Relaxed crystal structures

InSbTe4 (C2/m), relaxed in r2SCAN+rVV10:
{"group": "C2/m", "cell": {"a": 14.404, "b": 4.24, "c": 7.551, "beta": 126.26}, "sites": [["In", "2a", 0, 0, 0], ["Sb", "2d", 0, 0.5, 0.5], ["Te", "4i", 0.1521, 0, 0.4963], ["Te", "4i", 0.354, 0, 0.0071]]}

InSbTe3 (P2/m), no spin, relaxed in r2SCAN+rVV10:
{"group": "P2/m", "cell": {"a": 7.379, "b": 4.247, "c": 10.528, "beta": 103.57}, "sites": [["In", "2m", 0.3962, 0, 0.1901], ["Sb", "2n", 0.9005, 0.5, 0.1948], ["Te", "1a", 0, 0, 0], ["Te", "1e", 0.5, 0.5, 0], ["Te", "2m", 0.7815, 0, 0.3546], ["Te", "2n", 0.2866, 0.5, 0.3476]]}

InSbTe4 (Cmc21), relaxed in r2SCAN+rVV10:
{"group": "Cmc2_1", "cell": {"a": 4.338, "b": 15.873, "c": 12.766}, "sites": [["In", "4a", 0, 0.2133, 0.2434], ["Sb", "4a", 0, 0.3368, -0.0029], ["Te", "4a", 0, 0.4577, 0.1552], ["Te", "4a", 0, 0.3675, 0.3435], ["Te", "4a", 0, 0.0741, 0.3803], ["Te", "4a", 0, 0.7023, 0.1005]]}
